Relaxed structures: Fm-3m Ar(110) on P63mc ZnO(11-20)

3 cells of Ar(110) on 2 of ZnO(11-20), with [001] along [0001]; the film is strained by +2.0% and +0.5% in the plane and −0.5% along its normal. The learned potential PET-MAD placed the film on the substrate, for up to three pairs of terminations. DFT then relaxed up to 6 Å on each side of the interface, with the rest of the substrate held and the rest of the film rigid, and the same atoms of each slab alone.

The strained slab of Fm-3m Ar(110) alone (Ar30), relaxed in r2SCAN+rVV10:
30
Lattice="5.2019 0 0 0 11.1961 0 0 0 30.24" pbc="T T F"
Ar 0.781 2.953 6.647
Ar 0.789 6.675 6.652
Ar 0.781 10.431 6.669
Ar 3.395 1.071 8.533
Ar 3.401 4.79 8.54
Ar 3.392 8.544 8.533
Ar 0.819 2.965 10.447
Ar 0.81 6.692 10.426
Ar 0.819 10.434 10.452
Ar 3.442 1.134 12.361
Ar 3.442 4.866 12.361
Ar 3.442 8.598 12.361
Ar 0.841 3 14.181
Ar 0.841 6.732 14.181
Ar 0.841 10.464 14.181
Ar 3.442 1.134 16.002
Ar 3.442 4.866 16.002
Ar 3.442 8.598 16.002
Ar 0.841 3 17.822
Ar 0.841 6.732 17.822
Ar 0.841 10.464 17.822
Ar 3.428 1.12 19.799
Ar 3.428 4.852 19.799
Ar 3.428 8.584 19.799
Ar 0.806 2.978 21.713
Ar 0.806 6.71 21.713
Ar 0.806 10.443 21.713
Ar 3.404 1.125 23.593
Ar 3.404 4.857 23.593
Ar 3.404 8.589 23.593
